Relaxed point defects in HgSe31Mg30Zn (Pm)

Each is one defect in a periodic cell, named by the atoms that it adds and removes. Nearby atoms may have rearranged, and its site needn't be the most stable one. Unless it was free, the lattice is the bulk crystal's, which may come from another functional.

Zn in place of one Hg atom (Mg30Se31Zn2, charge +2), relaxed in r2SCAN+rVV10:
63
Lattice="-0.0052 0 10.8782 10.9105 0 -0.0052 0 10.9115 0" pbc="T T T"
Se 2.586 0.002 2.556
Se 8.295 -0.001 2.621
Se 0.004 2.619 2.631
Se 10.907 8.289 2.624
Mg 5.451 0 2.698
Mg 2.731 2.727 2.685
Se 5.457 2.702 2.672
Mg 8.186 2.732 2.688
Mg 0 5.45 2.705
Se 2.709 5.457 2.672
Mg 5.459 5.456 2.695
Se 8.202 5.457 2.672
Mg 2.73 8.187 2.684
Se 5.457 8.209 2.673
Mg 8.183 8.181 2.689
Zn 0.002 10.908 2.909
Se 5.446 -0.001 5.394
Mg -0.003 2.733 5.398
Se 2.711 2.699 5.404
Mg 5.452 2.736 5.406
Se 8.195 2.708 5.401
Se 0.002 5.455 5.402
Mg 2.735 5.453 5.406
Se 5.45 5.454 5.402
Mg 8.171 5.453 5.404
Se 2.71 8.21 5.403
Mg 5.452 8.172 5.406
Se 8.192 8.196 5.404
Mg 10.904 8.175 5.397
Se 0.005 10.907 5.376
Mg 2.733 10.91 5.394
Mg 8.176 10.907 5.397
Mg 0.005 0.001 7.929
Mg 5.448 0.001 8.113
Mg 2.727 2.728 8.126
Se 5.452 2.712 8.136
Mg 8.175 2.73 8.12
Mg -0.003 5.457 8.116
Se 2.71 5.456 8.139
Mg 5.452 5.455 8.115
Se 8.193 5.454 8.137
Mg 2.726 8.182 8.125
Se 5.449 8.2 8.138
Mg 8.174 8.179 8.12
Se -0.005 2.664 8.189
Se 10.905 8.244 8.185
Se 8.241 10.91 8.184
Se 2.656 -0.001 8.26
Se 2.667 2.635 10.842
Mg 5.443 2.743 10.843
Se 8.237 2.666 10.844
Mg 2.742 5.458 10.843
Se 5.449 5.455 10.847
Mg 8.163 5.452 10.844
Mg 5.44 8.167 10.845
Se 8.235 8.244 10.845
Se 2.667 8.274 10.847
Mg 7.989 10.909 10.847
Se 5.431 0.001 10.854
Mg 0.008 2.909 10.856
Se 0.001 5.457 10.858
Mg 0.004 8.003 10.857
Zn 2.956 10.91 10.858

Zn in place of one Hg atom (Mg30Se31Zn2, charge -2), relaxed in r2SCAN+rVV10:
63
Lattice="-0.0052 0 10.8782 10.9105 0 -0.0052 0 10.9115 0" pbc="T T T"
Mg 5.489 2.73 0.029
Se 8.24 2.661 0.005
Mg 0.14 2.815 0.037
Se 2.823 2.979 0.003
Mg 8.159 5.411 0.024
Se 5.481 5.481 -0.002
Mg 2.73 5.581 0.028
Se 8.062 8.118 0.004
Mg 10.734 8.086 0.043
Mg 5.351 8.234 0.029
Mg 8.332 10.794 0.071
Zn 0.303 10.75 0.287
Mg 8.234 2.645 2.727
Mg 2.713 2.682 2.716
Se 0.014 2.752 2.67
Se 5.48 2.766 2.74
Mg 0.007 5.424 2.733
Se 8.158 5.427 2.73
Mg 5.442 5.456 2.733
Se 5.425 8.144 2.736
Se 10.877 8.069 2.724
Mg 8.197 8.212 2.733
Mg 2.646 8.284 2.711
Mg 5.432 10.906 2.72
Se 8.065 10.886 2.707
Se 2.819 0.025 2.825
Se 2.745 5.478 2.753
Mg 2.691 0.015 5.401
Mg 0.032 2.649 5.366
Mg 5.468 2.71 5.442
Mg 8.188 5.433 5.436
Mg 2.721 5.477 5.435
Mg 5.426 8.2 5.436
Mg 10.894 8.222 5.377
Mg 8.226 10.886 5.376
Se 10.87 10.904 5.411
Se 5.522 0.004 5.502
Se 8.213 2.715 5.468
Se 2.739 2.777 5.463
Se 10.896 5.411 5.483
Se 5.47 5.451 5.471
Se 2.713 8.164 5.462
Se 8.163 8.151 5.461
Mg 0.024 10.879 7.987
Se 2.731 0.018 8.051
Se 2.716 5.48 8.145
Se 0.022 2.657 8.244
Mg 2.747 2.729 8.181
Se 5.478 2.737 8.169
Mg 8.203 2.688 8.181
Mg 0.005 5.434 8.155
Se 8.183 5.425 8.166
Mg 5.442 5.453 8.175
Mg 2.694 8.231 8.182
Se 5.431 8.169 8.165
Mg 8.154 8.169 8.172
Se 10.872 8.189 8.167
Mg 5.442 10.906 8.178
Se 8.208 10.885 8.223
Se 5.333 0.029 10.842
Se 10.855 5.459 10.828
Zn 2.64 0.319 10.86
Se 2.62 8.199 10.872

Zn in place of one Hg atom (Mg30Se31Zn2, charge -4), loosely relaxed in r2SCAN+rVV10:
63
Lattice="-0.0052 0 10.8782 10.9105 0 -0.0052 0 10.9115 0" pbc="T T T"
Zn 2.527 0.012 0.027
Mg 5.443 2.684 0.012
Mg 2.767 5.413 0.025
Se 5.521 5.431 0.001
Mg 8.19 5.407 0.024
Se 8.068 8.089 0.008
Mg 5.404 8.172 0.032
Mg 8.388 10.818 0.049
Mg 10.874 8.255 0.133
Zn 0.139 10.852 0.117
Mg 2.669 2.646 2.681
Mg 8.225 2.659 2.691
Se 5.458 2.763 2.741
Se 10.899 2.797 2.698
Mg 0.013 5.446 2.731
Se 8.155 5.438 2.747
Mg 5.452 5.454 2.723
Mg 8.226 8.231 2.713
Mg 2.645 8.273 2.673
Mg 5.44 10.905 2.718
Se 8.084 10.899 2.728
Se 2.763 5.442 2.768
Se 5.445 8.142 2.758
Se 10.89 8.059 2.802
Se 2.826 0.006 2.867
Mg 0.011 2.694 5.348
Mg 2.685 0.007 5.427
Mg 5.449 2.706 5.425
Se 8.168 2.745 5.439
Se 2.747 2.772 5.438
Mg 2.718 5.461 5.437
Mg 8.207 5.456 5.438
Mg 5.443 8.208 5.444
Mg 0.006 8.256 5.432
Mg 8.241 10.907 5.397
Se 5.538 0.001 5.494
Se 5.476 5.458 5.464
Se 10.904 5.485 5.479
Se 2.743 8.154 5.463
Se 8.167 8.171 5.464
Se 10.872 0.023 5.552
Se 2.761 0.014 8.045
Se 10.897 2.87 8.031
Se 5.45 2.755 8.137
Se 2.741 5.465 8.13
Se 8.168 5.466 8.15
Mg 5.431 0.013 8.197
Se 8.143 0.009 8.191
Mg 0.009 0.169 8.218
Mg 2.702 2.713 8.171
Mg 8.188 2.721 8.166
Mg 0.01 5.536 8.169
Mg 5.448 5.47 8.183
Mg 2.696 8.229 8.209
Se 5.445 8.174 8.152
Mg 8.181 8.21 8.194
Se 10.891 8.253 8.174
Mg 0.036 2.598 10.785
Se 10.865 5.43 10.839
Se 8.099 2.709 10.86
Se 2.804 2.848 10.858
Se 2.771 7.96 10.871
Se 5.402 10.879 10.864

Zn in place of one Hg atom (Mg30Se31Zn2, charge +1, atomic moments summing to 0.3 μB), relaxed in r2SCAN+rVV10:
63
Lattice="-0.0052 0 10.8782 10.9105 0 -0.0052 0 10.9115 0" pbc="T T T"
Se 2.63 0.001 2.592
Mg 5.448 0 2.687
Se 0 2.651 2.655
Mg 2.723 2.72 2.68
Se 5.455 2.712 2.678
Mg 8.187 2.724 2.683
Mg -0.001 5.453 2.693
Se 2.715 5.456 2.678
Mg 5.457 5.456 2.691
Se 8.194 5.454 2.678
Mg 2.722 8.192 2.679
Se 5.453 8.199 2.679
Mg 8.185 8.185 2.684
Se 10.904 8.259 2.651
Se 8.259 10.909 2.654
Zn 0 0 2.81
Mg 2.723 -0.001 5.395
Se 5.445 -0.001 5.394
Mg -0.001 2.722 5.398
Se 2.718 2.71 5.403
Mg 5.452 2.732 5.405
Se 8.189 2.717 5.4
Se 0.001 5.455 5.402
Mg 2.73 5.454 5.406
Se 5.45 5.455 5.402
Mg 8.175 5.453 5.404
Se 2.717 8.2 5.401
Mg 5.452 8.177 5.406
Se 8.187 8.189 5.402
Mg 10.905 8.185 5.399
Se 0.002 10.907 5.39
Mg 8.183 10.907 5.4
Mg 0.001 0 8.077
Mg 5.448 0.001 8.119
Mg 2.723 2.722 8.128
Se 5.452 2.72 8.13
Mg 8.179 2.726 8.12
Mg -0.003 5.457 8.125
Se 2.716 5.456 8.133
Mg 5.451 5.455 8.119
Se 8.187 5.454 8.131
Mg 2.722 8.188 8.126
Se 5.449 8.192 8.132
Mg 8.177 8.182 8.121
Se 2.691 0 8.217
Se -0.005 2.695 8.161
Se 10.905 8.217 8.159
Se 8.208 10.91 8.155
Se 5.438 0.001 10.848
Mg 8.124 -0.001 10.845
Se 2.69 2.662 10.84
Mg 5.445 2.731 10.843
Se 8.212 2.692 10.842
Mg 2.73 5.457 10.843
Se 5.448 5.455 10.846
Mg 8.175 5.453 10.844
Mg 5.442 8.179 10.845
Se 8.209 8.217 10.842
Se 2.689 8.253 10.843
Mg 0.004 2.786 10.853
Se 0.001 5.453 10.855
Mg 0.002 8.118 10.853
Zn 2.863 10.91 10.855

Zn in place of one Hg atom (Mg30Se31Zn2, charge -1, atomic moments summing to 0.5 μB), relaxed in r2SCAN+rVV10:
63
Lattice="-0.0052 0 10.8782 10.9105 0 -0.0052 0 10.9115 0" pbc="T T T"
Mg 5.435 2.724 0.014
Se 8.198 2.7 -0.002
Mg 0.011 2.838 0.016
Mg 2.742 5.466 0.008
Mg 8.176 5.457 0.015
Mg 10.901 8.096 0.016
Mg 5.433 8.193 0.014
Se 8.185 8.202 -0.001
Mg 8.189 10.903 0.088
Zn 0.403 10.902 0.962
Mg 2.692 2.687 2.717
Mg 8.205 2.675 2.728
Se 5.446 2.753 2.72
Se 10.901 2.753 2.662
Mg -0.001 5.449 2.707
Se 2.736 5.453 2.729
Mg 5.443 5.455 2.72
Se 8.162 5.452 2.717
Se 10.906 8.133 2.673
Mg 2.691 8.22 2.713
Se 5.441 8.156 2.719
Mg 8.214 8.233 2.724
Mg 5.413 10.909 2.709
Se 8.058 10.909 2.717
Se 2.73 0.001 2.757
Mg 2.666 -0.001 5.397
Mg 8.216 -0.001 5.381
Mg -0.003 2.667 5.366
Mg 5.44 2.715 5.429
Mg 2.714 5.455 5.427
Mg 8.181 5.455 5.428
Mg -0.002 8.239 5.365
Mg 5.444 8.194 5.426
Se 10.875 10.91 5.393
Se 5.471 0 5.475
Se 2.714 2.747 5.455
Se 8.182 2.73 5.458
Se 10.895 5.448 5.458
Se 5.458 5.454 5.452
Se 2.717 8.164 5.453
Se 8.181 8.179 5.452
Mg 0.016 10.908 7.956
Mg -0.002 5.453 8.138
Se 2.716 5.453 8.145
Se 2.705 10.907 8.124
Mg 2.714 2.714 8.174
Se 5.45 2.728 8.163
Mg 8.175 2.716 8.166
Se 10.901 2.676 8.211
Mg 5.445 5.453 8.154
Se 8.182 5.452 8.165
Mg 2.719 8.191 8.168
Se 5.455 8.179 8.161
Mg 8.178 8.189 8.163
Se 10.899 8.228 8.204
Mg 5.446 10.909 8.153
Se 8.226 10.908 8.24
Zn 2.775 0.022 10.802
Se 5.389 0.002 10.836
Se 10.878 5.46 10.821
Se 2.718 2.798 10.875
Se 5.479 5.459 10.863
Se 2.703 8.138 10.865

Zn in place of one Hg atom (Mg30Se31Zn2, charge -3, atomic moments summing to 0.4 μB), relaxed in r2SCAN+rVV10:
63
Lattice="-0.0052 0 10.8782 10.9105 0 -0.0052 0 10.9115 0" pbc="T T T"
Zn 2.629 0.059 0.047
Mg 0.021 2.706 0.016
Mg 5.435 2.71 0.023
Se 2.781 2.883 -0.002
Mg 8.175 5.438 0.023
Mg 2.76 5.46 0.026
Se 8.117 8.147 0.003
Mg 5.412 8.197 0.029
Mg 8.401 10.88 0.046
Mg 10.88 8.174 0.061
Zn 0.236 10.874 0.167
Mg 2.675 2.656 2.7
Mg 8.221 2.664 2.711
Se 5.46 2.766 2.744
Se 10.898 2.803 2.712
Mg 0.01 5.448 2.735
Se 8.155 5.447 2.739
Mg 5.447 5.457 2.727
Se 5.443 8.146 2.747
Se 10.894 8.077 2.743
Mg 8.221 8.231 2.719
Mg 2.658 8.269 2.689
Mg 5.44 10.909 2.722
Se 8.079 10.902 2.707
Se 2.756 5.453 2.765
Se 2.829 0.008 2.861
Mg 2.686 0.004 5.421
Mg 0.012 2.676 5.38
Mg 5.447 2.708 5.434
Mg 2.718 5.46 5.436
Mg 8.194 5.452 5.435
Mg 0.004 8.235 5.393
Mg 5.441 8.204 5.439
Mg 8.228 10.906 5.379
Se 5.531 0 5.499
Se 10.864 0.002 5.471
Se 8.181 2.738 5.458
Se 2.736 2.77 5.456
Se 5.472 5.455 5.467
Se 10.895 5.452 5.487
Se 2.732 8.15 5.462
Se 8.174 8.168 5.459
Se 2.727 0.004 8.04
Mg -0.003 0.03 8.081
Se 10.897 2.74 8.147
Se 2.727 5.458 8.133
Mg 5.424 0.004 8.186
Mg 2.709 2.705 8.187
Se 5.448 2.745 8.154
Mg 8.178 2.711 8.175
Mg 0.006 5.468 8.161
Mg 5.442 5.462 8.176
Se 8.175 5.452 8.157
Mg 2.7 8.22 8.198
Se 5.445 8.174 8.158
Mg 8.171 8.198 8.18
Se 10.883 8.21 8.162
Se 8.169 10.91 8.196
Se 10.856 5.445 10.834
Se 8.121 2.728 10.87
Se 5.503 5.461 10.874
Se 2.745 8.022 10.869
Se 5.365 10.905 10.851

Zn in place of one Se atom (HgMg30Se30Zn2, charge +2), relaxed in r2SCAN+rVV10:
63
Lattice="-0.0052 0 10.8782 10.9105 0 -0.0052 0 10.9115 0" pbc="T T T"
Mg 5.453 2.746 0.013
Se 8.25 2.689 0.046
Mg 10.909 2.799 0.047
Mg 2.741 5.454 0
Se 5.447 5.456 0.003
Mg 8.167 5.457 0.002
Mg 8.072 10.903 0.005
Se 2.659 2.645 0.05
Se 0.007 5.384 0.05
Hg 0.138 10.839 0.659
Se 2.714 0.051 2.626
Se 10.908 8.298 2.645
Mg 5.469 0.029 2.712
Se 8.179 0.062 2.684
Mg 2.843 2.737 2.726
Mg 8.065 2.731 2.733
Se 5.451 2.775 2.723
Se 2.658 5.422 2.703
Se 8.246 5.418 2.711
Mg 5.455 5.491 2.729
Mg 10.906 5.733 2.733
Mg 2.694 8.234 2.713
Se 5.449 8.193 2.699
Mg 8.213 8.247 2.715
Zn 0.022 1.448 2.97
Se 0.009 0.109 5.307
Mg 2.711 0.013 5.402
Se 5.432 0.038 5.44
Mg 8.189 0.015 5.393
Se 2.668 2.742 5.411
Se 8.229 2.743 5.421
Se -0.003 5.448 5.413
Mg 2.727 5.484 5.438
Se 5.446 5.475 5.435
Mg 8.171 5.485 5.437
Se 2.7 8.218 5.427
Mg 5.451 8.21 5.426
Se 8.197 8.215 5.423
Mg 10.901 8.254 5.358
Mg 5.45 2.76 5.451
Mg 10.9 2.79 5.673
Mg 0.001 0.024 7.943
Mg 5.45 0.015 8.127
Mg 5.446 5.485 8.147
Mg 10.903 5.477 8.143
Mg 2.72 8.205 8.147
Mg 8.171 8.202 8.142
Se 8.242 0.023 8.195
Mg 2.716 2.743 8.178
Se 5.444 2.742 8.173
Mg 8.17 2.745 8.17
Se 2.701 5.462 8.176
Se 8.193 5.464 8.169
Se 5.445 8.21 8.157
Se 10.902 8.24 8.172
Se 2.659 0.03 8.259
Se 10.899 2.696 8.269
Se 5.459 0.023 10.839
Mg 10.898 7.959 10.847
Mg 5.45 8.181 10.868
Se 8.217 8.214 10.872
Se 2.678 8.267 10.867
Zn 2.993 10.91 10.863

Zn in place of one Se atom (HgMg30Se30Zn2, charge +4), loosely relaxed in r2SCAN+rVV10:
63
Lattice="-0.0052 0 10.8782 10.9105 0 -0.0052 0 10.9115 0" pbc="T T T"
Se 5.437 5.474 0.028
Mg 8.159 5.518 -0.004
Se 8.217 8.266 0.013
Se 2.668 8.35 0.014
Se 5.479 0.075 0.071
Se 2.541 2.612 0.093
Se 8.325 2.734 0.067
Se 0.023 5.471 0.091
Hg 0.209 0.056 0.21
Se 2.436 0.124 2.649
Se 8.51 0.17 2.648
Mg 5.412 0.029 2.75
Se 5.449 2.72 2.7
Mg 2.904 2.774 2.732
Mg 7.998 2.79 2.731
Se 2.669 5.435 2.696
Se 8.244 5.441 2.71
Mg 5.458 5.517 2.74
Mg 2.73 8.222 2.719
Mg 8.17 8.222 2.716
Se 5.45 8.275 2.704
Se 10.894 8.271 2.668
Mg 0.002 5.721 2.773
Zn 0.001 10.662 3.114
Se 5.45 0.061 5.399
Se 2.645 2.756 5.373
Se 8.242 2.758 5.378
Se -0.002 5.441 5.394
Se 5.445 5.484 5.426
Mg 8.162 5.512 5.447
Se 2.691 8.243 5.414
Mg 5.444 8.217 5.45
Se 8.197 8.252 5.407
Mg 2.734 0.036 5.469
Mg 8.173 0.043 5.459
Se -0.004 0.086 5.48
Mg 5.441 2.783 5.458
Mg 2.736 5.505 5.452
Mg 10.894 8.189 5.478
Mg 10.895 2.783 5.646
Mg -0.004 0.004 8.087
Mg 5.462 0.031 8.147
Mg 2.721 2.773 8.149
Mg 8.156 2.777 8.143
Mg -0.004 5.511 8.134
Mg 2.728 8.218 8.145
Mg 8.156 8.222 8.142
Se 8.215 0.056 8.212
Se 10.898 2.723 8.171
Se 5.437 2.751 8.188
Se 2.698 5.478 8.192
Mg 5.449 5.504 8.153
Se 8.199 5.486 8.174
Se 5.44 8.241 8.171
Se 10.9 8.24 8.197
Se 2.698 0.06 8.252
Mg 10.882 2.994 10.638
Zn 3.038 0.019 10.808
Mg 10.878 8.019 10.833
Mg 8.083 0.032 10.859
Mg 5.471 2.789 10.869
Mg 2.744 5.515 10.874
Mg 5.454 8.208 10.863

Zn in place of one Se atom (HgMg30Se30Zn2, charge -2), relaxed in r2SCAN+rVV10:
63
Lattice="-0.0052 0 10.8782 10.9105 0 -0.0052 0 10.9115 0" pbc="T T T"
Se 5.385 0.005 0.016
Mg 5.459 2.728 0.044
Mg 8.16 5.43 0.046
Mg 2.76 5.499 0.036
Se 5.494 5.466 0.034
Se 2.72 8.078 0.004
Se 8.099 8.116 0.028
Mg 5.4 8.196 0.025
Se 8.167 2.732 0.072
Se 2.799 2.92 0.056
Se 10.866 5.419 0.069
Mg 8.176 10.848 0.095
Hg 0.03 0.028 0.266
Zn 10.879 1.669 2.422
Mg 5.418 0.035 2.744
Se 5.435 8.175 2.749
Se 10.899 8.201 2.701
Mg 2.657 8.302 2.69
Mg 8.231 8.268 2.735
Se 8.122 0.049 2.78
Se 2.715 0.08 2.827
Mg 2.838 2.719 2.755
Mg 8.162 2.726 2.814
Se 5.484 2.783 2.77
Se 2.685 5.416 2.785
Se 8.209 5.428 2.769
Mg 5.441 5.481 2.751
Mg 10.907 5.609 2.77
Mg 10.899 2.642 5.153
Se 10.891 5.378 5.438
Se 2.721 8.136 5.432
Mg 10.905 8.227 5.374
Mg 2.674 10.91 5.406
Mg 5.445 2.701 5.483
Se 8.167 2.728 5.514
Se 2.725 2.76 5.467
Mg 2.715 5.45 5.47
Se 5.465 5.448 5.473
Mg 8.183 5.437 5.482
Mg 5.436 8.195 5.452
Se 8.17 8.15 5.458
Se 5.509 10.904 5.47
Mg 8.22 10.897 5.452
Se 10.868 10.889 5.545
Se 2.803 10.878 8.01
Se 10.901 8.063 8.123
Se 0.016 2.644 8.227
Mg 2.728 2.67 8.216
Se 5.468 2.722 8.196
Mg 8.212 2.674 8.227
Mg 0.016 5.364 8.173
Se 2.724 5.43 8.161
Mg 5.452 5.429 8.196
Se 8.196 5.415 8.193
Se 5.461 8.14 8.167
Mg 2.721 8.183 8.182
Mg 8.186 8.164 8.189
Mg 0.075 10.782 8.214
Mg 5.459 10.883 8.185
Se 8.17 10.877 8.226
Zn 2.566 0.105 10.77
Mg 0.086 2.791 10.822
Mg 10.847 8.199 10.834

Zn in place of one Se atom (HgMg30Se30Zn2, charge -4), loosely relaxed in r2SCAN+rVV10:
63
Lattice="-0.0052 0 10.8782 10.9105 0 -0.0052 0 10.9115 0" pbc="T T T"
Mg 5.562 2.724 0.034
Se 8.178 2.726 0.044
Se 5.548 5.495 0.007
Mg 2.802 5.553 0.005
Se 8.113 8.097 0.027
Mg 5.416 8.212 0.044
Mg 10.865 8.362 0.046
Mg 8.229 5.412 0.056
Mg 8.099 10.828 0.175
Hg 10.775 0.223 0.554
Zn 10.821 2.205 2.439
Mg 2.605 2.807 2.563
Mg 0.141 5.15 2.723
Mg 5.506 5.418 2.734
Se 2.85 5.523 2.736
Se 10.898 7.956 2.745
Mg 8.234 8.143 2.748
Mg 2.634 8.273 2.681
Mg 5.296 10.883 2.742
Se 2.669 0.044 2.803
Se 5.459 2.733 2.767
Se 8.221 5.354 2.77
Se 5.418 8.111 2.756
Se 7.872 10.748 2.83
Mg 8.22 2.464 2.871
Mg 10.774 2.615 5.071
Mg 2.616 0.021 5.383
Se 2.698 2.768 5.424
Mg 2.722 5.454 5.414
Se 2.718 8.147 5.449
Mg 5.432 8.186 5.441
Mg 10.896 8.217 5.382
Mg 5.411 2.684 5.455
Se -0.002 5.377 5.492
Se 5.478 5.442 5.478
Mg 8.207 5.404 5.464
Se 8.163 8.118 5.49
Se 5.461 10.881 5.51
Mg 8.199 10.869 5.454
Se 8.105 2.7 5.596
Se 10.842 10.874 5.616
Se 2.806 10.9 8
Mg 2.758 2.706 8.116
Se 2.762 5.47 8.117
Se 5.492 2.723 8.155
Mg 0.036 5.399 8.167
Mg 5.481 5.422 8.189
Se 8.205 5.422 8.186
Se 0.004 8.126 8.167
Se 5.47 8.143 8.167
Mg 2.725 8.21 8.17
Mg 8.206 8.152 8.206
Mg 5.456 10.894 8.199
Se 0.046 2.668 8.281
Mg 8.232 2.658 8.255
Mg 0.078 10.839 8.331
Se 8.166 10.855 8.258
Zn 2.348 0.237 10.698
Se 2.996 2.961 10.765
Se 0.012 5.532 10.836
Mg 0.381 2.927 10.876
Se 2.73 8.142 10.854
Se 5.388 10.906 10.87

Zn in place of one Se atom (HgMg30Se30Zn2, charge +3, atomic moments summing to 0.4 μB), loosely relaxed in r2SCAN+rVV10:
63
Lattice="-0.0052 0 10.8782 10.9105 0 -0.0052 0 10.9115 0" pbc="T T T"
Mg 8.058 0.017 0.002
Se 5.46 0.062 0.012
Mg 5.453 2.77 -0.002
Se 5.447 5.462 0.014
Mg 8.16 5.507 0
Se 8.222 8.259 0.002
Se 2.584 2.645 0.074
Se 8.298 2.712 0.071
Se 0.008 5.501 0.075
Hg 0.179 0.157 0.332
Se 2.684 0.056 2.647
Mg 5.455 0.019 2.744
Se 8.224 0.079 2.705
Mg 2.884 2.73 2.72
Mg 8.005 2.745 2.731
Se 5.444 2.774 2.709
Se 2.637 5.428 2.698
Se 8.264 5.435 2.709
Mg 5.453 5.503 2.735
Mg 2.738 8.228 2.714
Se 5.453 8.205 2.702
Mg 8.169 8.231 2.72
Se 10.907 8.404 2.666
Mg 10.906 5.805 2.752
Zn 10.887 0.069 2.993
Mg 2.735 0.018 5.438
Mg 8.16 0.025 5.447
Se 0 0.093 5.438
Se 5.44 0.052 5.438
Se 2.642 2.746 5.372
Se 8.25 2.754 5.381
Se -0.003 5.455 5.391
Mg 2.731 5.49 5.441
Se 5.446 5.474 5.434
Mg 8.166 5.498 5.444
Se 2.704 8.223 5.42
Mg 5.45 8.212 5.439
Se 8.195 8.227 5.423
Mg 10.902 8.232 5.445
Mg 5.443 2.768 5.45
Mg 10.9 2.782 5.653
Mg 0.01 0.006 8.141
Mg 5.457 0.024 8.144
Mg -0.003 5.515 8.138
Mg 2.735 8.205 8.14
Mg 8.168 8.21 8.144
Se 2.695 0.044 8.24
Se 8.226 0.044 8.206
Se 10.9 2.731 8.211
Mg 2.724 2.752 8.156
Se 5.445 2.752 8.176
Mg 8.164 2.76 8.152
Se 2.702 5.461 8.179
Mg 5.45 5.496 8.153
Se 8.199 5.47 8.176
Se -0.002 8.235 8.175
Se 5.45 8.224 8.166
Mg 10.887 2.991 10.734
Mg 10.904 8.089 10.827
Zn 3.005 10.89 10.822
Mg 2.74 5.489 10.874
Mg 5.455 8.199 10.868
Se 2.69 8.292 10.873

Zn in place of one Se atom (HgMg30Se30Zn2, charge +1, atomic moments summing to 0.3 μB), relaxed in r2SCAN+rVV10:
63
Lattice="-0.0052 0 10.8782 10.9105 0 -0.0052 0 10.9115 0" pbc="T T T"
Se 2.676 2.666 0.047
Mg 5.448 2.738 0.016
Se 8.226 2.704 0.043
Mg 10.906 2.803 0.001
Se 0.005 5.419 0.048
Mg 2.74 5.447 0.01
Se 5.453 5.444 0.008
Mg 8.172 5.46 0.01
Se 2.735 8.212 0.001
Mg 5.46 8.168 -0.001
Se 8.193 8.197 -0.001
Zn 2.951 10.874 0.001
Mg 8.081 10.895 0.004
Hg 0.091 -0.001 0.648
Se 2.739 0.058 2.619
Mg 5.466 0.031 2.712
Se 8.165 0.076 2.685
Mg 2.834 2.741 2.747
Se 5.454 2.779 2.725
Se 2.67 5.421 2.723
Se 8.234 5.434 2.724
Mg 5.455 5.491 2.733
Mg 10.907 5.69 2.745
Mg 2.687 8.243 2.717
Se 5.454 8.189 2.709
Se 0.002 8.267 2.673
Mg 8.227 8.262 2.719
Zn 10.899 1.676 2.822
Mg 8.085 2.753 2.759
Se 0.01 0.066 5.328
Mg 2.691 0.007 5.392
Se 5.431 0.025 5.447
Mg 8.21 0.015 5.388
Se 2.711 2.729 5.444
Se -0.003 5.449 5.429
Mg 2.724 5.472 5.449
Se 5.447 5.473 5.444
Mg 8.176 5.479 5.447
Se 2.72 8.21 5.434
Mg 5.455 8.206 5.428
Se 8.187 8.21 5.43
Mg -0.003 8.254 5.367
Mg 5.448 2.749 5.463
Se 8.178 2.743 5.454
Mg 10.897 2.763 5.495
Mg 0.004 10.904 7.961
Mg 5.451 0.008 8.13
Mg 10.905 5.46 8.147
Se 8.233 0.013 8.194
Mg 2.714 2.728 8.189
Se 5.444 2.735 8.186
Mg 8.174 2.738 8.177
Se 10.9 2.691 8.213
Se 2.709 5.453 8.177
Mg 5.448 5.47 8.157
Se 8.189 5.461 8.175
Se -0.004 8.204 8.157
Mg 2.722 8.191 8.159
Se 5.451 8.198 8.158
Mg 8.181 8.196 8.151
Se 2.67 0.009 8.278
Se 5.446 0.016 10.838
Mg 0.006 8.094 10.848

Zn in place of one Se atom (HgMg30Se30Zn2, charge -1, atomic moments summing to 0.5 μB), relaxed in r2SCAN+rVV10:
63
Lattice="-0.0052 0 10.8782 10.9105 0 -0.0052 0 10.9115 0" pbc="T T T"
Mg 5.434 2.732 0.034
Mg 2.748 5.441 0.033
Mg 8.16 5.45 0.041
Se 5.478 5.451 0.033
Se 2.746 8.087 0.01
Mg 5.433 8.165 0.024
Se 8.146 8.163 0.023
Se 5.386 10.904 0.013
Se 8.154 2.727 0.06
Se 2.747 2.793 0.05
Se 10.88 5.429 0.062
Mg 8.129 10.887 0.066
Hg 0.113 0.071 0.331
Zn 10.871 1.754 2.472
Se 8.156 0.064 2.735
Se -0.002 8.215 2.695
Se 5.447 8.178 2.743
Mg 2.668 8.27 2.71
Mg 8.238 8.267 2.735
Mg 5.434 0.029 2.751
Se 2.72 0.064 2.77
Mg 2.83 2.713 2.762
Mg 8.13 2.743 2.811
Se 5.467 2.772 2.758
Se 2.684 5.403 2.767
Se 8.207 5.436 2.759
Mg 5.444 5.478 2.754
Mg 10.904 5.619 2.768
Mg 10.888 2.666 5.196
Se 10.891 5.398 5.438
Se 2.726 8.149 5.442
Mg -0.003 8.232 5.378
Mg 2.662 10.898 5.419
Mg 8.223 10.902 5.429
Se 2.721 2.73 5.47
Mg 5.438 2.707 5.48
Se 8.155 2.724 5.502
Mg 2.71 5.44 5.469
Se 5.452 5.447 5.471
Mg 8.177 5.444 5.477
Mg 5.443 8.187 5.452
Se 8.174 8.166 5.454
Se 5.479 10.904 5.472
Se 10.88 10.896 5.515
Se 10.905 8.082 8.137
Se 2.756 10.875 8.133
Mg 2.71 2.68 8.205
Se 5.45 2.713 8.196
Mg 8.192 2.691 8.206
Se 10.905 2.651 8.213
Mg 0.005 5.379 8.165
Se 2.72 5.42 8.175
Mg 5.45 5.43 8.189
Se 8.188 5.425 8.195
Mg 2.722 8.163 8.178
Se 5.459 8.15 8.174
Mg 8.188 8.164 8.181
Mg 0.029 10.797 8.161
Mg 5.452 10.885 8.17
Se 8.183 10.885 8.237
Mg 0.002 2.828 10.818
Mg -0.001 8.196 10.84
Zn 2.771 10.887 10.835
